Relaxed structures from a DFT study of these cases:
- interstitial F in Ni2Si (Pnma)
- F on Si's site in Ni2Si (Pnma)
- off-center F on Ni's site in Ni2Si (Pnma)

They can include metastable forms and reference structures, such as a clean host or a free molecule. Learned potentials proposed many of the starting structures, and made any amorphous part.

A periodic cell (FNi127Si64), relaxed in r2SCAN:
192
Lattice="0 0 -14.0234 -9.8574 -7.398 -7.0117 -9.8574 7.398 7.0117" pbc="T T T"
Ni -10.694 -6.477 -17.951
Ni -9.013 -4.626 -17.115
Si -11.283 -4.625 -16.727
Si -6.383 -4.626 -16.728
Ni -12.517 -2.774 -16.087
Ni -7.621 -2.774 -16.084
Ni -10.067 -6.473 -15.472
Ni -14.962 -2.774 -15.503
Ni -10.067 -2.774 -15.468
Ni -5.18 -2.774 -15.486
Si -8.826 -4.624 -14.826
Si -13.745 -0.917 -14.827
Si -8.826 -0.924 -14.826
Si -3.962 -0.925 -14.835
Ni -11.475 -4.625 -14.44
Ni -6.552 -4.631 -14.437
Ni -16.319 -0.921 -14.438
Ni -11.475 -0.924 -14.44
Ni -6.552 -0.917 -14.437
Ni -1.768 -0.821 -14.443
Ni -13.164 -2.774 -13.609
Ni -8.228 -2.774 -13.604
Si -10.879 -6.472 -13.219
Si -15.682 -2.774 -13.233
Si -10.887 -2.774 -13.219
Si -5.958 -2.774 -13.224
Ni -9.643 -4.619 -12.578
Ni -14.55 -0.896 -12.562
Ni -9.643 -0.93 -12.578
Ni -4.725 -0.924 -12.565
Ni -12.103 -4.618 -11.958
Ni -7.186 -4.625 -11.959
Ni -17.02 -0.913 -11.966
Ni -12.103 -0.931 -11.958
Ni -7.186 -0.924 -11.959
Ni -2.247 -0.926 -11.967
Si -13.354 -2.774 -11.32
Si -8.427 -2.774 -11.318
Si -18.28 0.921 -11.326
Si -13.349 0.921 -11.32
Si -8.429 0.922 -11.319
Si -3.494 0.926 -11.314
Ni -10.703 -6.465 -10.934
Ni -15.637 -2.774 -10.939
Ni -10.696 -2.774 -10.933
Ni -5.767 -2.774 -10.941
Ni -15.63 0.927 -10.937
Ni -10.703 0.916 -10.934
Ni -5.77 0.926 -10.938
Ni -9.018 -4.629 -10.093
Ni -13.956 -0.935 -10.096
Ni -9.018 -0.92 -10.093
Ni -4.078 -0.927 -10.099
Ni -13.977 2.756 -10.116
Ni -9.023 2.761 -10.071
Ni -4.083 2.772 -10.097
Si -11.281 -4.624 -9.707
Si -6.348 -4.617 -9.72
Si -16.23 -0.926 -9.714
Si -11.281 -0.925 -9.707
Si -6.348 -0.932 -9.72
Si -1.424 -0.927 -9.717
Si -11.321 2.758 -9.726
Si -6.365 2.774 -9.722
Ni -12.616 4.624 -9.15
Ni -12.533 -2.774 -9.068
Ni -7.605 -2.774 -9.076
Ni -17.47 0.921 -9.071
Ni -12.553 0.895 -9.074
Ni -7.592 0.912 -9.078
Ni -2.665 0.923 -9.074
Ni -7.594 4.624 -9.032
Ni -10.068 -2.774 -8.46
Ni -5.134 -2.774 -8.454
Ni -15.015 0.906 -8.461
Ni -5.125 0.908 -8.466
Ni -10.065 -6.54 -8.435
Ni -15.006 -2.774 -8.449
Ni -10.065 0.992 -8.435
Si -8.843 -4.64 -7.813
Si -13.758 -0.939 -7.813
Si -8.843 -0.908 -7.813
Si -3.876 -0.93 -7.821
Si -13.82 2.775 -7.824
Si -8.709 2.784 -7.811
Si -3.888 2.767 -7.815
F -10.342 4.624 -7.844
Si -8.709 6.464 -7.811
Ni -11.475 -4.634 -7.431
Ni -6.562 -4.618 -7.442
Ni -16.425 -0.929 -7.428
Ni -11.475 -0.914 -7.431
Ni -6.562 -0.931 -7.442
Ni -1.603 -0.927 -7.427
Ni -11.626 2.67 -7.431
Ni -6.462 2.77 -7.427
Ni -13.148 -2.774 -6.585
Ni -8.257 -2.774 -6.602
Ni -18.098 0.921 -6.591
Ni -13.224 0.894 -6.58
Ni -8.2 0.918 -6.59
Ni -3.292 0.916 -6.595
Ni -13.189 4.624 -6.611
Ni -8.055 4.624 -6.543
Si -10.916 -6.476 -6.197
Si -15.848 -2.774 -6.208
Si -10.879 -2.774 -6.213
Si -5.983 -2.774 -6.215
Si -15.818 0.916 -6.207
Si -10.916 0.927 -6.197
Si -5.943 0.908 -6.21
Si -10.948 4.624 -6.216
Ni -9.648 -4.636 -5.568
Ni -14.589 -0.949 -5.556
Ni -9.648 -0.912 -5.568
Ni -4.716 -0.939 -5.587
Ni -4.693 2.746 -5.55
Ni -14.582 2.774 -5.553
Ni -9.634 2.795 -5.621
Ni -9.634 6.453 -5.621
Ni -7.183 -4.619 -4.958
Ni -7.183 -0.93 -4.958
Ni -2.258 -0.929 -4.956
Ni -12.104 2.776 -4.955
Ni -7.163 2.762 -4.954
Ni -12.112 -4.622 -4.95
Ni -17.051 -0.924 -4.947
Ni -12.112 -0.926 -4.95
Si -13.36 -2.774 -4.301
Si -8.428 -2.774 -4.315
Si -18.286 0.927 -4.307
Si -13.351 0.924 -4.302
Si -8.423 0.928 -4.315
Si -3.492 0.929 -4.308
Si -13.356 4.624 -4.318
Si -8.418 4.624 -4.312
Ni -15.639 -2.774 -3.929
Ni -10.696 -2.774 -3.927
Ni -5.787 -2.774 -3.931
Ni -15.627 0.924 -3.926
Ni -10.694 0.929 -3.928
Ni -5.773 0.923 -3.926
Ni -10.687 4.624 -3.933
Ni -13.941 -0.922 -3.086
Ni -9.013 -0.922 -3.091
Ni -4.119 -0.907 -3.104
Ni -13.935 2.776 -3.087
Ni -9.013 2.777 -3.1
Ni -4.099 2.785 -3.084
Ni -9.013 6.471 -3.1
Si -16.223 -0.924 -2.71
Si -11.283 -0.923 -2.704
Si -6.383 -0.922 -2.705
Si -1.464 -0.908 -2.714
Si -11.281 2.777 -2.705
Si -6.372 2.776 -2.703
Ni -17.45 0.937 -2.066
Ni -12.522 0.927 -2.062
Ni -7.613 0.929 -2.059
Ni -2.696 0.955 -2.063
Ni -12.525 4.624 -2.069
Ni -7.611 4.624 -2.047
Ni -14.982 0.941 -1.454
Ni -10.067 0.925 -1.448
Ni -5.157 0.944 -1.45
Ni -10.068 4.624 -1.447
Si -13.734 2.78 -0.809
Si -8.838 2.778 -0.799
Si -3.9 2.789 -0.801
Si -8.838 6.47 -0.799
Ni -11.46 2.777 -0.416
Ni -6.568 2.779 -0.416
Ni -18.057 0.931 0.421
Ni -13.149 0.934 0.417
Ni -8.241 0.929 0.421
Ni -3.367 0.955 0.431
Ni -13.136 4.624 0.411
Ni -8.263 4.624 0.446
Si -15.8 0.941 0.801
Si -10.879 0.923 0.805
Si -5.96 0.934 0.805
Si -10.873 4.624 0.819
Ni -14.573 2.788 1.425
Ni -9.653 2.771 1.477
Ni -4.732 2.799 1.456
Ni -9.653 6.477 1.477
Ni -12.115 2.779 2.056
Ni -7.194 2.774 2.065
Si -13.385 4.624 2.679
Si -8.434 4.624 2.757
Ni -10.701 4.624 3.127
Ni -9.023 6.486 3.953

A periodic cell (FNi127Si64), relaxed in r2SCAN:
192
Lattice="0 0 -14.0234 -9.8574 -7.398 -7.0117 -9.8574 7.398 7.0117" pbc="T T T"
Ni -10.705 -6.474 -17.933
Ni -9.025 -4.625 -17.114
Si -11.294 -4.624 -16.719
Si -6.378 -4.629 -16.734
Ni -12.543 -2.774 -16.084
Ni -7.615 -2.774 -16.082
Ni -15.014 -2.774 -15.47
Ni -10.074 -2.774 -15.461
Ni -5.137 -2.774 -15.489
Ni -10.065 -6.47 -15.432
Si -8.805 -4.613 -14.838
Si -13.773 -0.934 -14.828
Si -8.805 -0.936 -14.838
Si -3.883 -0.932 -14.833
Ni -11.5 -4.614 -14.442
Ni -6.519 -4.609 -14.449
Ni -16.427 -0.925 -14.447
Ni -11.5 -0.934 -14.442
Ni -6.519 -0.94 -14.449
Ni -1.602 -0.934 -14.439
Ni -13.171 -2.774 -13.6
Ni -8.222 -2.774 -13.601
Si -10.964 -6.45 -13.199
Si -15.846 -2.774 -13.224
Si -10.895 -2.774 -13.216
Si -5.944 -2.774 -13.219
Ni -9.641 -4.631 -12.596
Ni -14.592 -0.94 -12.57
Ni -9.641 -0.917 -12.596
Ni -4.699 -0.937 -12.572
Ni -12.115 -4.627 -11.955
Ni -7.165 -4.6 -11.96
Ni -17.05 -0.926 -11.965
Ni -12.115 -0.922 -11.955
Ni -7.165 -0.949 -11.96
Ni -2.246 -0.917 -11.96
Si -13.363 -2.774 -11.318
Si -8.44 -2.774 -11.325
Si -18.297 0.923 -11.33
Si -13.387 0.902 -11.306
Si -8.41 0.901 -11.34
Si -3.491 0.925 -11.314
Ni -10.678 -6.486 -10.927
Ni -15.642 -2.774 -10.934
Ni -10.707 -2.774 -10.934
Ni -5.741 -2.774 -10.932
Ni -15.645 0.922 -10.948
Ni -10.678 0.937 -10.927
Ni -5.768 0.918 -10.941
Ni -9.022 -4.62 -10.103
Ni -13.951 -0.935 -10.088
Ni -9.022 -0.928 -10.103
Ni -4.072 -0.924 -10.092
Ni -8.97 2.749 -10.118
Ni -13.968 2.771 -10.097
Ni -4.093 2.771 -10.097
Si -11.289 -4.632 -9.713
Si -6.343 -4.617 -9.716
Si -16.225 -0.927 -9.717
Si -11.289 -0.917 -9.713
Si -6.343 -0.932 -9.716
Si -1.429 -0.924 -9.693
Si -11.252 2.791 -9.709
Si -6.376 2.767 -9.72
Ni -12.53 -2.774 -9.072
Ni -7.6 -2.774 -9.083
Ni -17.461 0.924 -9.091
Ni -12.527 0.93 -9.067
Ni -7.595 0.897 -9.066
Ni -2.672 0.922 -9.053
Ni -12.546 4.624 -9.116
Ni -7.62 4.624 -9.044
Ni -10.107 4.624 -8.583
Ni -10.069 -2.774 -8.458
Ni -14.989 0.929 -8.478
Ni -5.142 0.923 -8.462
Ni -10.065 -6.462 -8.447
Ni -14.996 -2.774 -8.45
Ni -5.125 -2.774 -8.443
Ni -10.065 0.914 -8.447
Si -8.823 -4.62 -7.816
Si -13.756 -0.924 -7.809
Si -8.823 -0.928 -7.816
Si -3.887 -0.933 -7.805
Si -13.74 2.781 -7.821
Si -8.852 2.784 -7.828
Si -3.915 2.784 -7.816
Si -8.852 6.463 -7.828
Ni -11.485 -4.621 -7.428
Ni -6.554 -4.621 -7.438
Ni -16.387 -0.924 -7.43
Ni -11.485 -0.928 -7.428
Ni -6.554 -0.927 -7.438
Ni -1.621 -0.931 -7.388
Ni -11.46 2.783 -7.427
Ni -6.57 2.775 -7.436
Ni -13.159 -2.774 -6.591
Ni -8.246 -2.774 -6.596
Ni -13.166 0.93 -6.594
Ni -8.242 0.93 -6.601
Ni -3.361 0.94 -6.593
Ni -17.993 0.984 -6.618
Ni -13.139 4.624 -6.598
Ni -8.268 4.624 -6.591
Si -10.893 -6.473 -6.202
Si -15.85 -2.774 -6.2
Si -10.893 -2.774 -6.207
Si -5.978 -2.774 -6.217
Si -15.759 0.933 -6.22
Si -10.893 0.925 -6.202
Si -5.967 0.929 -6.22
Si -10.859 4.624 -6.223
Ni -9.655 -4.626 -5.57
Ni -14.57 -0.94 -5.562
Ni -9.655 -0.923 -5.57
Ni -4.738 -0.937 -5.574
Ni -14.556 2.787 -5.56
Ni -9.649 2.771 -5.562
Ni -4.735 2.79 -5.558
Ni -9.649 6.477 -5.562
Ni -7.201 -4.635 -4.966
Ni -17.029 -0.904 -4.972
Ni -7.201 -0.914 -4.966
Ni -7.192 2.776 -4.954
Ni -12.113 -4.626 -4.947
Ni -12.113 -0.922 -4.947
Ni -2.311 -0.836 -4.902
Ni -12.103 2.767 -4.948
Si -13.356 -2.774 -4.306
Si -8.434 -2.774 -4.313
Si -18.267 0.949 -4.328
Si -13.348 0.925 -4.302
Si -8.44 0.927 -4.318
Si -3.529 0.948 -4.294
Si -13.329 4.624 -4.306
Si -8.427 4.624 -4.298
Ni -15.64 -2.774 -3.917
Ni -10.706 -2.774 -3.92
Ni -5.849 -2.774 -3.929
Ni -15.625 0.931 -3.929
Ni -10.705 0.926 -3.91
Ni -5.787 0.928 -3.937
Ni -10.712 4.624 -3.932
Ni -13.951 -0.921 -3.086
Ni -9.025 -0.923 -3.091
Ni -4.111 -0.921 -3.085
Ni -13.929 2.774 -3.081
Ni -9.018 2.773 -3.088
Ni -4.094 2.784 -3.076
Ni -9.018 6.474 -3.088
Si -16.233 -0.918 -2.708
Si -11.294 -0.924 -2.696
Si -6.378 -0.92 -2.71
Si -1.394 -0.942 -2.698
Si -11.286 2.773 -2.682
Si -6.368 2.777 -2.705
Ni -7.604 0.925 -2.079
Ni -2.669 0.92 -2.056
Ni -17.453 0.952 -2.055
Ni -12.53 0.928 -2.041
Ni -12.526 4.624 -2.047
Ni -7.603 4.624 -2.036
Ni -14.999 0.926 -1.45
Ni -5.132 0.921 -1.466
Ni -10.051 4.624 -1.501
Ni -10.065 0.922 -1.408
Si -13.744 2.782 -0.793
Si -8.788 2.755 -0.813
Si -3.898 2.773 -0.797
Si -8.788 6.493 -0.813
Ni -11.479 2.78 -0.377
Ni -6.53 2.773 -0.419
Ni -18.1 0.919 0.411
Ni -13.218 0.91 0.418
Ni -8.136 0.865 0.394
Ni -3.309 0.919 0.417
Ni -13.099 4.624 0.451
Ni -8.315 4.624 0.459
Si -10.746 4.624 0.709
Si -15.825 0.92 0.791
Si -10.964 0.901 0.825
Si -5.902 0.916 0.792
Ni -9.584 2.606 1.367
Ni -14.595 2.787 1.437
Ni -4.713 2.789 1.449
Ni -9.584 6.641 1.367
Ni -7.171 2.754 2.039
Ni -12.169 2.685 2.11
F -10.823 4.624 2.401
Si -13.481 4.624 2.688
Si -8.324 4.624 2.761
Ni -8.97 6.499 3.906
